Relaxed structures from a DFT study of an adatom of Mo on free-standing monolayer h-BN

They can include metastable forms and reference structures, such as a clean host or a free molecule. Learned potentials proposed many of the starting structures, and made any amorphous part.

A slab (B81MoN81, charge +2, net moment 4 μB), relaxed in r2SCAN+rVV10:
163
Lattice="22.4948 0 0 -11.2474 19.4811 0 0 0 16" pbc="T T F"
N 7.505 1.438 6.717
N 10.003 1.437 6.679
N 12.502 1.437 6.677
N 15.001 1.438 6.713
B 6.26 2.161 6.745
B 8.756 2.16 6.692
B 11.253 2.159 6.673
B 13.75 2.16 6.69
B 16.246 2.162 6.745
N 6.256 3.603 6.735
N 8.754 3.602 6.685
N 11.253 3.602 6.67
N 13.751 3.602 6.689
N 16.25 3.603 6.742
B 7.507 4.325 6.699
B 10.003 4.324 6.67
B 12.502 4.325 6.673
B 14.998 4.325 6.707
N 5.006 5.767 6.73
N 7.505 5.767 6.685
N 10.003 5.767 6.663
N 12.502 5.767 6.668
N 15.001 5.767 6.699
N 17.499 5.768 6.749
B 3.76 6.491 6.738
B 6.257 6.49 6.695
B 8.755 6.489 6.666
B 11.253 6.487 6.661
B 13.75 6.489 6.678
B 16.249 6.491 6.714
N -3.745 7.931 6.73
N -1.245 7.93 6.746
N 1.255 7.93 6.736
N 3.755 7.931 6.705
N 6.255 7.931 6.675
N 8.754 7.931 6.658
N 11.253 7.931 6.658
N 13.752 7.931 6.674
N 16.251 7.931 6.701
B -4.996 8.654 6.707
B -2.495 8.654 6.724
B 0.005 8.653 6.725
B 2.506 8.654 6.705
B 5.006 8.654 6.679
B 7.505 8.652 6.66
B 10.003 8.653 6.656
B 12.503 8.653 6.665
B 15.001 8.652 6.684
N -4.994 10.096 6.695
N -2.494 10.095 6.701
N 0.005 10.094 6.695
N 2.505 10.095 6.679
N 5.005 10.095 6.663
N 7.504 10.095 6.656
N 10.003 10.095 6.659
N 12.502 10.095 6.67
N 15.002 10.095 6.683
B -6.243 10.817 6.689
B -3.744 10.816 6.693
B -1.245 10.817 6.689
B 1.256 10.817 6.678
B 3.755 10.816 6.664
B 6.253 10.817 6.657
B 8.754 10.816 6.66
B 11.253 10.815 6.669
B 13.751 10.816 6.68
N -6.243 12.26 6.694
N -3.744 12.26 6.687
N -1.244 12.26 6.675
N 1.255 12.26 6.663
N 3.755 12.26 6.656
N 6.254 12.26 6.66
N 8.754 12.259 6.673
N 11.253 12.259 6.687
N 13.752 12.259 6.694
B -7.493 12.979 6.702
B -4.994 12.981 6.693
B -2.493 12.982 6.679
B 0.005 12.981 6.665
B 2.504 12.982 6.657
B 5.005 12.982 6.659
B 7.503 12.979 6.673
B 10.002 12.978 6.693
B 12.503 12.978 6.704
N -7.493 14.423 6.724
N -4.994 14.425 6.701
N -2.494 14.425 6.678
N 0.005 14.425 6.661
N 2.505 14.425 6.657
N 5.005 14.425 6.67
N 7.504 14.424 6.696
N 10.003 14.423 6.725
N 12.502 14.423 6.736
B -8.742 15.14 6.748
B -6.242 15.144 6.722
B -3.744 15.145 6.693
B -1.245 15.146 6.669
B 1.256 15.147 6.658
B 3.755 15.145 6.667
B 6.253 15.144 6.693
B 8.753 15.14 6.729
N -6.244 16.589 6.745
N -3.744 16.59 6.702
N -1.245 16.589 6.672
N 1.255 16.589 6.663
N 3.755 16.59 6.679
N 6.255 16.59 6.721
B -4.993 17.31 6.729
B -2.493 17.311 6.688
B 0.006 17.31 6.667
B 2.504 17.311 6.673
B 5.004 17.31 6.708
N -4.994 18.755 6.743
N -2.494 18.754 6.693
N 0.005 18.754 6.671
N 2.505 18.754 6.682
N 5.005 18.755 6.727
B -3.741 19.475 6.716
B -1.244 19.476 6.679
B 1.255 19.476 6.674
B 3.752 19.475 6.705
N 5.006 1.439 6.79
N 17.499 1.439 6.787
B 3.77 2.164 6.834
B 18.735 2.164 6.835
N 3.757 3.603 6.815
N 18.748 3.603 6.825
B 2.517 4.334 6.833
B 5.012 4.328 6.758
B 17.493 4.328 6.77
B 19.988 4.334 6.842
N -2.496 5.767 6.799
N 0.005 5.765 6.821
N 2.507 5.767 6.785
B -3.749 6.491 6.758
B -1.248 6.493 6.788
B 1.258 6.493 6.78
B 11.253 15.137 6.754
N -8.743 16.587 6.788
N 8.754 16.587 6.773
N 11.253 16.586 6.808
B -7.49 17.305 6.783
B 7.501 17.306 6.766
B 10 17.295 6.823
B 12.505 17.294 6.829
N -7.493 18.754 6.817
N 7.504 18.754 6.807
B -6.237 19.476 6.783
B 6.248 19.476 6.773
N 2.509 1.438 6.907
N 19.997 1.438 6.906
N -1.247 3.605 6.912
N 1.258 3.605 6.909
B 0.006 4.335 6.881
N -9.991 18.75 6.902
N 10.001 18.75 6.901
B -8.732 19.469 6.875
B 8.743 19.469 6.872
B 1.288 2.178 6.962
B 21.217 2.178 6.964
B 11.253 19.436 6.958
N 0.005 1.437 7.133
Mo 0.007 1.426 9.344

A slab (B81MoN81, charge +2, net moment 4 μB), relaxed in r2SCAN+rVV10:
163
Lattice="22.4948 0 0 -11.2474 19.4811 0 0 0 16" pbc="T T F"
B 9.998 4.328 6.648
N 9.998 5.772 6.644
B 8.748 6.493 6.646
B 11.248 6.494 6.648
B -1.249 10.822 6.649
N -1.249 12.266 6.644
B -2.5 12.987 6.649
B 0.001 12.987 6.648
B 5.005 0.002 6.745
B 7.501 0.001 6.683
B 9.998 -0.001 6.663
B 12.495 0.001 6.687
N 5.001 1.444 6.736
N 7.499 1.443 6.678
N 9.998 1.443 6.659
N 12.497 1.443 6.683
N 14.995 1.444 6.744
B 6.252 2.165 6.696
B 8.749 2.165 6.66
B 11.247 2.165 6.663
B 13.744 2.166 6.703
N 3.751 3.608 6.735
N 6.25 3.608 6.682
N 8.749 3.607 6.653
N 11.247 3.607 6.656
N 13.746 3.608 6.689
N 16.245 3.608 6.745
B 2.505 4.332 6.745
B 5.002 4.331 6.695
B 7.5 4.33 6.659
B 12.496 4.33 6.664
B 14.994 4.331 6.704
N -2.499 5.771 6.742
N 0.001 5.771 6.739
N 2.501 5.772 6.71
N 5 5.772 6.676
N 7.499 5.772 6.651
N 12.497 5.772 6.656
N 14.996 5.772 6.684
N 17.495 5.772 6.718
B -3.75 6.495 6.713
B -1.249 6.494 6.722
B 1.251 6.495 6.708
B 3.752 6.495 6.682
B 6.25 6.493 6.658
B 13.746 6.493 6.664
B 16.244 6.495 6.689
N -3.749 7.936 6.683
N -1.249 7.935 6.686
N 1.25 7.936 6.678
N 3.75 7.936 6.666
N 6.249 7.936 6.656
N 8.748 7.936 6.652
N 11.248 7.936 6.654
N 13.747 7.936 6.661
N 16.246 7.936 6.672
B -4.999 8.657 6.67
B -2.5 8.658 6.673
B 0.001 8.658 6.671
B 2.5 8.657 6.665
B 4.999 8.658 6.66
B 7.499 8.657 6.659
B 9.998 8.656 6.66
B 12.497 8.657 6.662
B 14.997 8.658 6.665
N -4.999 10.101 6.661
N -2.499 10.1 6.655
N 0 10.1 6.654
N 2.5 10.101 6.657
N 4.999 10.101 6.666
N 7.499 10.1 6.677
N 9.998 10.1 6.684
N 12.497 10.1 6.68
N 14.997 10.101 6.67
B -6.249 10.822 6.668
B -3.748 10.823 6.655
B 1.25 10.823 6.652
B 3.75 10.822 6.664
B 6.249 10.82 6.682
B 8.748 10.819 6.697
B 11.248 10.819 6.698
B 13.747 10.82 6.686
N -6.249 12.266 6.681
N -3.749 12.266 6.655
N 1.251 12.266 6.653
N 3.75 12.266 6.677
N 6.249 12.264 6.71
N 8.748 12.263 6.737
N 11.248 12.263 6.738
N 13.747 12.264 6.714
B -7.497 12.985 6.71
B -4.998 12.986 6.672
B 2.5 12.986 6.669
B 4.998 12.985 6.706
B 7.498 12.981 6.745
B 12.498 12.98 6.747
N -7.499 14.43 6.739
N -4.999 14.431 6.685
N -2.499 14.43 6.654
N 0.001 14.43 6.654
N 2.501 14.431 6.684
N 5 14.43 6.737
B -6.248 15.151 6.72
B -3.748 15.152 6.671
B -1.249 15.151 6.653
B 1.249 15.152 6.67
B 3.749 15.151 6.719
N -6.249 16.595 6.738
N -3.749 16.595 6.679
N -1.249 16.595 6.659
N 1.251 16.595 6.68
N 3.75 16.596 6.739
B -4.996 17.316 6.708
B -2.499 17.317 6.666
B 0.001 17.317 6.667
B 2.498 17.316 6.71
N -4.998 18.76 6.711
N -2.499 18.759 6.668
N 0 18.759 6.67
N 2.499 18.76 6.715
B 2.515 0.005 6.841
B 14.991 0.002 6.751
B 17.481 0.005 6.847
N 2.503 1.444 6.823
N 17.493 1.444 6.831
B 1.263 2.175 6.842
B 3.758 2.169 6.762
B 16.238 2.169 6.771
B 18.733 2.175 6.848
N -1.249 3.607 6.828
N 1.252 3.608 6.794
N 18.744 3.608 6.801
B -2.502 4.334 6.79
B 0.004 4.334 6.786
B 17.491 4.333 6.753
B 9.998 12.978 6.765
N 7.499 14.428 6.793
N 9.998 14.427 6.825
N 12.498 14.428 6.795
B -8.745 15.146 6.786
B 6.246 15.146 6.785
B 8.745 15.135 6.841
B 11.251 15.135 6.842
N -8.748 16.595 6.824
N 6.249 16.595 6.826
B -7.492 17.316 6.785
B 4.993 17.316 6.787
N -7.496 18.76 6.793
N 4.997 18.76 6.798
N 0.003 1.446 6.919
N 19.993 1.446 6.923
B -1.249 2.177 6.89
N 8.747 16.591 6.917
N 11.249 16.591 6.917
B -9.986 17.31 6.886
B 7.488 17.31 6.888
N -9.993 18.76 6.917
N 7.495 18.76 6.922
B 0.034 0.019 6.973
B 19.963 0.019 6.977
B 9.998 17.278 6.972
N 9.998 18.759 7.145
Mo 10.011 18.741 9.356

A slab (B81MoN81, charge +1, net moment 5 μB), relaxed in r2SCAN+rVV10:
163
Lattice="22.4948 0 0 -11.2474 19.4811 0 0 0 16" pbc="T T F"
B 7.502 0.002 6.745
B 9.998 0.001 6.739
B 12.494 0.002 6.745
N 7.5 1.444 6.744
N 9.998 1.444 6.738
N 12.496 1.444 6.744
B 6.254 2.167 6.75
B 8.75 2.166 6.739
B 11.246 2.166 6.739
N 6.25 3.608 6.746
N 8.749 3.608 6.738
N 11.247 3.608 6.738
N 13.746 3.608 6.746
B 7.501 4.331 6.739
B 9.998 4.33 6.736
B 12.495 4.331 6.739
N 5 5.772 6.744
N 7.499 5.772 6.738
N 9.998 5.772 6.736
N 12.497 5.772 6.738
N 14.996 5.772 6.744
B 3.753 6.496 6.746
B 6.251 6.494 6.739
B 8.749 6.493 6.736
B 11.247 6.493 6.736
B 13.745 6.494 6.739
B 16.243 6.496 6.745
N -3.749 7.936 6.745
N -1.249 7.935 6.748
N 1.251 7.936 6.746
N 3.75 7.936 6.741
N 6.249 7.936 6.738
N 8.749 7.936 6.737
N 11.247 7.936 6.737
N 13.747 7.936 6.738
N 16.246 7.936 6.741
B -5 8.659 6.74
B -2.5 8.659 6.743
B 0.001 8.659 6.743
B 2.501 8.659 6.741
B 5 8.657 6.739
B 7.499 8.656 6.738
B 9.998 8.655 6.739
B 12.497 8.656 6.738
B 14.996 8.657 6.738
N -4.999 10.101 6.739
N -2.499 10.101 6.739
N 0.001 10.101 6.739
N 2.5 10.101 6.739
N 5 10.101 6.741
N 7.499 10.1 6.744
N 9.998 10.1 6.745
N 12.497 10.1 6.743
N 14.996 10.101 6.74
B -6.248 10.821 6.74
B -3.749 10.823 6.738
B -1.249 10.823 6.738
B 1.25 10.823 6.738
B 3.75 10.821 6.741
B 6.249 10.819 6.745
B 8.748 10.816 6.749
B 11.248 10.816 6.749
B 13.747 10.819 6.744
N -6.249 12.266 6.744
N -3.749 12.266 6.738
N -1.249 12.266 6.737
N 1.251 12.266 6.739
N 3.75 12.266 6.745
B -4.998 12.986 6.742
B -2.499 12.987 6.737
B 0 12.987 6.738
B 2.499 12.986 6.743
N -5 14.431 6.746
N -2.499 14.431 6.738
N 0.001 14.431 6.739
N 2.501 14.431 6.748
B -3.748 15.152 6.742
B -1.249 15.152 6.738
B 1.249 15.152 6.743
N -3.749 16.596 6.744
N -1.249 16.596 6.739
N 1.25 16.596 6.745
B -2.498 17.317 6.74
B -0.001 17.317 6.74
N -2.499 18.76 6.74
N 0 18.76 6.741
B 2.517 0.006 6.814
B 5.007 0.003 6.766
B 14.989 0.003 6.768
B 17.479 0.006 6.816
N 2.502 1.445 6.806
N 5.001 1.444 6.764
N 14.995 1.444 6.765
N 17.494 1.444 6.808
B -1.249 2.178 6.844
B 1.264 2.176 6.815
B 3.759 2.17 6.776
B 13.742 2.167 6.75
B 16.237 2.17 6.777
B 18.732 2.176 6.816
N -1.249 3.607 6.808
N 1.252 3.609 6.79
N 3.752 3.609 6.765
N 16.244 3.609 6.765
N 18.744 3.609 6.79
B -2.503 4.335 6.787
B 0.004 4.335 6.787
B 2.507 4.335 6.768
B 5.005 4.332 6.75
B 14.992 4.332 6.75
B 17.489 4.335 6.768
N -2.5 5.771 6.766
N 0.001 5.771 6.767
N 2.501 5.772 6.755
N 17.495 5.772 6.755
B -3.751 6.496 6.754
B -1.249 6.496 6.759
B 1.253 6.496 6.755
N 6.249 12.264 6.754
N 8.748 12.263 6.764
N 11.248 12.263 6.763
N 13.747 12.264 6.753
B -7.497 12.984 6.752
B 4.998 12.984 6.754
B 7.497 12.978 6.767
B 9.998 12.976 6.775
B 12.499 12.978 6.765
N -7.499 14.43 6.764
N 5 14.43 6.766
N 7.499 14.428 6.789
N 9.998 14.427 6.805
N 12.497 14.428 6.787
B -8.744 15.145 6.783
B 6.245 15.145 6.786
B 8.745 15.134 6.814
B 11.251 15.134 6.812
B -6.246 15.15 6.757
B 3.747 15.15 6.759
N -8.748 16.595 6.804
N -6.249 16.596 6.764
N 3.75 16.596 6.766
N 6.25 16.595 6.807
B -9.986 17.31 6.84
B -7.491 17.317 6.784
B -4.995 17.317 6.753
B 2.496 17.317 6.754
B 4.992 17.317 6.786
B 7.487 17.31 6.843
N -7.496 18.761 6.788
N -4.998 18.761 6.754
N 2.499 18.761 6.755
N 4.997 18.761 6.79
B 0.035 0.02 6.906
B 19.961 0.02 6.907
N 0.003 1.446 6.864
N 19.993 1.446 6.865
N 8.747 16.591 6.863
N 11.249 16.591 6.861
B 9.998 17.277 6.905
N -9.994 18.76 6.862
N 7.495 18.76 6.864
N 9.998 18.759 7.066
Mo 10.001 18.754 9.264

A slab (B81MoN81, net moment 6 μB), relaxed in r2SCAN+rVV10:
163
Lattice="22.4948 0 0 -11.2474 19.4811 0 0 0 16" pbc="T T F"
B 2.504 0.003 6.509
B 5.001 0.001 6.511
B 7.499 0 6.511
B 9.998 0 6.507
B 12.497 0 6.507
B 14.997 0 6.512
B 17.496 0 6.519
B 19.994 0 6.52
B 22.491 0.003 6.513
N -0.001 1.444 6.512
N 2.5 1.444 6.507
N 5 1.443 6.512
N 7.499 1.443 6.51
N 9.998 1.443 6.506
N 12.497 1.443 6.506
N 14.997 1.443 6.511
N 17.496 1.443 6.519
N 19.995 1.443 6.522
B -1.251 2.166 6.519
B 1.25 2.166 6.512
B 3.751 2.166 6.511
B 6.25 2.165 6.511
B 8.749 2.165 6.507
B 11.248 2.165 6.505
B 13.747 2.165 6.508
B 16.246 2.165 6.515
B 18.745 2.165 6.521
N -1.25 3.608 6.519
N 1.25 3.608 6.515
N 3.75 3.608 6.512
N 6.249 3.608 6.51
N 8.749 3.608 6.505
N 11.248 3.608 6.504
N 13.747 3.608 6.506
N 16.246 3.608 6.513
N 18.746 3.608 6.519
B -2.5 4.33 6.518
B 0 4.33 6.517
B 2.5 4.33 6.514
B 5 4.33 6.511
B 7.499 4.329 6.507
B 9.998 4.329 6.504
B 12.497 4.329 6.504
B 14.997 4.329 6.508
B 17.496 4.329 6.515
N -2.499 5.773 6.514
N 0 5.772 6.514
N 2.5 5.772 6.512
N 5 5.772 6.509
N 7.499 5.772 6.505
N 9.998 5.772 6.503
N 12.497 5.772 6.503
N 14.997 5.772 6.506
N 17.496 5.772 6.511
B -3.749 6.494 6.511
B -1.25 6.494 6.512
B 1.25 6.494 6.511
B 3.75 6.494 6.509
B 6.249 6.494 6.506
B 8.749 6.494 6.504
B 11.248 6.494 6.503
B 13.747 6.494 6.505
B 16.246 6.494 6.508
N -3.749 7.937 6.508
N -1.25 7.937 6.508
N 1.25 7.937 6.507
N 3.75 7.937 6.506
N 6.249 7.937 6.504
N 8.749 7.937 6.504
N 11.248 7.937 6.504
N 13.747 7.937 6.505
N 16.246 7.937 6.506
B -4.999 8.658 6.507
B -2.499 8.659 6.507
B 0 8.658 6.506
B 2.5 8.658 6.505
B 4.999 8.658 6.505
B 7.499 8.658 6.505
B 9.998 8.658 6.505
B 12.497 8.658 6.505
B 14.997 8.658 6.506
N -4.999 10.101 6.506
N -2.499 10.102 6.505
N 0 10.101 6.503
N 2.5 10.101 6.503
N 4.999 10.101 6.504
N 7.499 10.101 6.506
N 9.998 10.101 6.507
N 12.497 10.101 6.508
N 14.997 10.101 6.507
B -6.248 10.823 6.508
B -3.749 10.823 6.506
B -1.249 10.823 6.503
B 1.25 10.823 6.502
B 3.75 10.823 6.503
B 6.249 10.823 6.506
B 8.749 10.823 6.508
B 11.248 10.823 6.51
B 13.747 10.823 6.51
N -6.248 12.266 6.51
N -3.749 12.266 6.506
N -1.25 12.266 6.503
N 1.25 12.266 6.502
N 3.75 12.266 6.503
N 6.249 12.266 6.508
N 8.749 12.266 6.512
N 11.248 12.266 6.513
N 13.747 12.266 6.513
B -7.498 12.987 6.513
B -4.999 12.987 6.51
B -2.499 12.987 6.505
B 0 12.987 6.502
B 2.5 12.987 6.503
B 4.999 12.987 6.507
B 7.499 12.987 6.512
B 9.998 12.987 6.514
B 12.497 12.987 6.514
N -7.498 14.43 6.514
N -4.999 14.431 6.512
N -2.499 14.431 6.506
N 0 14.431 6.503
N 2.5 14.43 6.504
N 4.999 14.43 6.509
N 7.499 14.43 6.515
N 9.998 14.43 6.516
N 12.497 14.43 6.515
B -8.747 15.15 6.513
B -6.248 15.152 6.513
B -3.749 15.152 6.51
B -1.249 15.152 6.505
B 1.25 15.152 6.504
B 3.75 15.152 6.507
B 6.249 15.152 6.514
B 8.748 15.151 6.517
B 11.247 15.15 6.515
N -8.747 16.594 6.506
N -6.248 16.595 6.513
N -3.749 16.595 6.511
N -1.249 16.595 6.506
N 1.25 16.595 6.505
N 3.75 16.595 6.509
N 6.249 16.595 6.517
N 8.748 16.595 6.519
N 11.247 16.594 6.51
B -7.496 17.316 6.509
B -4.998 17.317 6.513
B -2.499 17.317 6.509
B 0 17.317 6.506
B 2.5 17.316 6.508
B 4.999 17.316 6.514
B 7.498 17.316 6.519
B 9.997 17.315 6.515
B 12.497 17.312 6.509
N -9.998 18.76 6.506
N -7.497 18.76 6.506
N -4.998 18.76 6.512
N -2.499 18.76 6.509
N 0 18.76 6.506
N 2.5 18.759 6.508
N 4.999 18.759 6.515
N 7.498 18.759 6.521
N 9.997 18.759 6.514
Mo -9.905 18.744 9.498

A slab (B81MoN81, net moment 6 μB), relaxed in r2SCAN+rVV10:
163
Lattice="22.4948 0 0 -11.2474 19.4811 0 0 0 16" pbc="T T F"
B 0.001 0.007 6.496
B 2.509 0.007 6.496
B 5.006 0.005 6.511
B 7.504 0.005 6.526
B 10.003 0.005 6.535
B 12.502 0.005 6.539
B 15.001 0.005 6.537
B 17.5 0.005 6.528
B 19.999 0.005 6.511
N 0.005 1.449 6.496
N 2.505 1.449 6.497
N 5.004 1.448 6.514
N 7.504 1.448 6.527
N 10.003 1.448 6.536
N 12.502 1.448 6.54
N 15.002 1.448 6.538
N 17.501 1.448 6.53
N 20 1.448 6.515
B -1.246 2.171 6.51
B 1.255 2.171 6.502
B 3.756 2.171 6.51
B 6.255 2.17 6.523
B 8.754 2.169 6.533
B 11.253 2.169 6.539
B 13.752 2.169 6.54
B 16.251 2.169 6.535
B 18.75 2.17 6.525
N -1.245 3.613 6.518
N 1.255 3.612 6.512
N 3.755 3.613 6.517
N 6.254 3.612 6.527
N 8.753 3.612 6.535
N 11.253 3.612 6.54
N 13.752 3.612 6.541
N 16.251 3.612 6.537
N 18.751 3.612 6.529
B -2.495 4.334 6.527
B 0.005 4.334 6.519
B 2.505 4.334 6.518
B 5.005 4.334 6.525
B 7.504 4.334 6.533
B 10.003 4.334 6.539
B 12.502 4.334 6.542
B 15.002 4.334 6.541
B 17.501 4.334 6.535
N -2.494 5.777 6.532
N 0.005 5.777 6.526
N 2.505 5.777 6.526
N 5.004 5.777 6.53
N 7.504 5.777 6.536
N 10.003 5.777 6.54
N 12.502 5.777 6.542
N 15.002 5.777 6.542
N 17.501 5.777 6.538
B -3.744 6.498 6.536
B -1.245 6.498 6.531
B 1.255 6.498 6.529
B 3.754 6.498 6.531
B 6.254 6.498 6.535
B 8.753 6.498 6.539
B 11.253 6.498 6.542
B 13.752 6.498 6.542
B 16.251 6.498 6.54
N -3.744 7.941 6.538
N -1.245 7.941 6.536
N 1.255 7.941 6.534
N 3.754 7.941 6.535
N 6.254 7.941 6.537
N 8.753 7.941 6.54
N 11.253 7.941 6.541
N 13.752 7.941 6.542
N 16.251 7.941 6.541
B -4.994 8.663 6.54
B -2.494 8.663 6.538
B 0.005 8.663 6.536
B 2.505 8.663 6.536
B 5.004 8.663 6.537
B 7.504 8.663 6.539
B 10.003 8.663 6.54
B 12.502 8.663 6.541
B 15.002 8.663 6.541
N -4.994 10.106 6.539
N -2.494 10.106 6.539
N 0.005 10.106 6.539
N 2.505 10.106 6.539
N 5.004 10.106 6.539
N 7.503 10.106 6.539
N 10.003 10.106 6.538
N 12.502 10.106 6.538
N 15.002 10.106 6.539
B -6.243 10.827 6.537
B -3.744 10.827 6.538
B -1.245 10.827 6.539
B 1.255 10.827 6.54
B 3.754 10.827 6.54
B 6.254 10.827 6.539
B 8.753 10.827 6.537
B 11.253 10.827 6.536
B 13.752 10.827 6.536
N -6.243 12.27 6.533
N -3.744 12.27 6.537
N -1.245 12.27 6.539
N 1.255 12.27 6.54
N 3.754 12.27 6.54
N 6.254 12.27 6.538
N 8.753 12.27 6.534
N 11.253 12.27 6.531
N 13.752 12.27 6.531
B -7.493 12.991 6.529
B -4.994 12.992 6.533
B -2.494 12.992 6.537
B 0.005 12.992 6.54
B 2.505 12.992 6.54
B 5.004 12.992 6.538
B 7.503 12.992 6.534
B 10.003 12.991 6.529
B 12.502 12.991 6.527
N -7.493 14.435 6.521
N -4.994 14.435 6.529
N -2.494 14.435 6.535
N 0.005 14.435 6.539
N 2.505 14.435 6.54
N 5.004 14.435 6.537
N 7.503 14.435 6.53
N 10.003 14.435 6.521
N 12.502 14.435 6.518
B -8.742 15.155 6.514
B -6.243 15.156 6.522
B -3.744 15.157 6.531
B -1.245 15.157 6.537
B 1.255 15.157 6.54
B 3.754 15.157 6.538
B 6.254 15.156 6.532
B 8.753 15.156 6.522
B 11.252 15.155 6.513
N -8.742 16.599 6.501
N -6.243 16.6 6.515
N -3.744 16.6 6.528
N -1.245 16.6 6.536
N 1.255 16.6 6.539
N 3.754 16.6 6.537
N 6.254 16.6 6.529
N 8.753 16.6 6.515
N 11.252 16.599 6.5
B -9.993 17.316 6.497
B -7.492 17.32 6.505
B -4.993 17.321 6.521
B -2.494 17.321 6.532
B 0.005 17.321 6.538
B 2.505 17.321 6.539
B 5.004 17.321 6.534
B 7.503 17.321 6.521
B 10.002 17.32 6.505
N -9.993 18.764 6.49
N -7.492 18.764 6.499
N -4.993 18.764 6.518
N -2.494 18.764 6.531
N 0.005 18.764 6.538
N 2.505 18.764 6.539
N 5.004 18.764 6.533
N 7.503 18.764 6.52
N 10.002 18.764 6.498
Mo -9.995 18.875 9.51

A slab (B81MoN81, net moment 6 μB), relaxed in r2SCAN+rVV10:
163
Lattice="22.4948 0 0 -11.2474 19.4811 0 0 0 16" pbc="T T F"
N -0.003 1.436 6.499
N 2.498 1.437 6.487
N 4.998 1.436 6.497
N 7.497 1.437 6.522
N 9.996 1.437 6.541
N 17.494 1.437 6.545
N 19.993 1.437 6.526
B 1.244 2.161 6.495
B 3.752 2.161 6.494
B 6.249 2.159 6.512
B 8.747 2.158 6.533
B 11.246 2.158 6.547
B 18.743 2.158 6.537
B 21.242 2.159 6.516
N -1.252 3.601 6.52
N 1.248 3.602 6.499
N 3.748 3.602 6.498
N 6.247 3.601 6.517
N 8.746 3.601 6.535
N 11.246 3.601 6.548
N 18.744 3.601 6.539
B -0.003 4.324 6.515
B 2.498 4.324 6.505
B 4.999 4.324 6.513
B 7.497 4.323 6.529
B 9.996 4.323 6.544
B 17.494 4.323 6.547
B 19.993 4.323 6.533
N -2.501 5.766 6.539
N -0.002 5.766 6.525
N 2.498 5.766 6.517
N 4.997 5.766 6.523
N 7.497 5.766 6.535
N 9.996 5.766 6.547
N 17.494 5.766 6.55
B -1.252 6.488 6.536
B 1.248 6.488 6.526
B 3.748 6.488 6.525
B 6.247 6.488 6.533
B 8.747 6.487 6.543
B 18.744 6.487 6.547
N -1.252 7.93 6.543
N 1.248 7.93 6.536
N 3.747 7.93 6.536
N 6.247 7.93 6.541
N 8.746 7.93 6.548
B -2.501 8.652 6.549
B -0.002 8.652 6.543
B 2.498 8.652 6.54
B 4.997 8.652 6.542
B 7.497 8.652 6.547
N -0.002 10.095 6.549
N 2.498 10.095 6.548
N 4.997 10.095 6.548
N -6.25 12.259 6.549
N 11.246 12.259 6.55
N 13.745 12.259 6.548
B -5.001 12.981 6.548
B 9.996 12.981 6.549
B 12.495 12.98 6.546
B 14.995 12.98 6.545
N -7.5 14.424 6.537
N -5.001 14.424 6.541
N -2.501 14.424 6.548
N 9.996 14.424 6.543
N 12.495 14.424 6.537
B -6.25 15.145 6.534
B -3.751 15.145 6.542
B 8.746 15.145 6.544
B 11.246 15.145 6.536
B 13.745 15.145 6.531
N -8.75 16.588 6.518
N -6.25 16.588 6.523
N -3.751 16.588 6.535
N -1.252 16.589 6.547
N 8.746 16.588 6.539
N 11.246 16.588 6.525
B -7.5 17.308 6.513
B -5 17.31 6.524
B -2.501 17.31 6.539
B 7.496 17.31 6.543
B 9.996 17.31 6.528
B 12.495 17.308 6.514
N -10 18.752 6.498
N -7.499 18.752 6.496
N -5 18.753 6.516
N -2.501 18.753 6.535
N -0.002 18.753 6.549
N 7.497 18.753 6.539
N 9.996 18.753 6.519
B -8.75 19.47 6.495
B -6.249 19.474 6.503
B -3.75 19.475 6.524
B -1.251 19.475 6.542
B 6.247 19.475 6.546
B 8.746 19.475 6.528
B 11.244 19.474 6.505
N 12.495 1.437 6.552
N 14.995 1.437 6.553
B 13.745 2.158 6.553
B 16.244 2.158 6.55
N 13.745 3.601 6.554
N 16.244 3.601 6.551
B 12.495 4.323 6.553
B 14.995 4.323 6.554
N 12.495 5.766 6.554
N 14.995 5.766 6.556
B 11.246 6.487 6.552
B 13.745 6.487 6.556
B 16.244 6.487 6.554
N -3.751 7.93 6.55
N 11.246 7.93 6.554
N 13.745 7.93 6.557
N 16.244 7.93 6.556
B 9.996 8.652 6.552
B 12.495 8.652 6.556
B 14.995 8.652 6.556
B 17.494 8.652 6.554
N -5.001 10.095 6.554
N -2.501 10.095 6.552
N 7.497 10.095 6.551
N 9.996 10.095 6.553
N 12.495 10.095 6.555
N 14.995 10.095 6.555
B -3.751 10.816 6.553
B -1.252 10.816 6.552
B 1.248 10.816 6.551
B 3.747 10.816 6.551
B 6.247 10.816 6.551
B 8.746 10.816 6.552
B 11.246 10.816 6.553
B 13.745 10.816 6.553
B 16.244 10.816 6.553
N -3.751 12.259 6.551
N -1.251 12.259 6.553
N 1.248 12.259 6.555
N 3.747 12.259 6.555
N 6.247 12.259 6.554
N 8.746 12.259 6.552
B -2.501 12.981 6.551
B -0.002 12.981 6.554
B 2.498 12.981 6.556
B 4.997 12.981 6.555
B 7.497 12.981 6.552
N -0.002 14.424 6.554
N 2.498 14.424 6.557
N 4.997 14.424 6.556
N 7.497 14.424 6.551
B -1.251 15.145 6.55
B 1.248 15.145 6.556
B 3.747 15.145 6.557
B 6.247 15.145 6.553
N 1.248 16.589 6.555
N 3.747 16.589 6.556
N 6.247 16.589 6.55
B -0.002 17.31 6.551
B 2.498 17.31 6.556
B 4.997 17.31 6.553
N 2.498 18.753 6.555
N 4.997 18.753 6.552
B 1.248 19.475 6.552
B 3.747 19.475 6.554
Mo 2.463 1.339 9.513
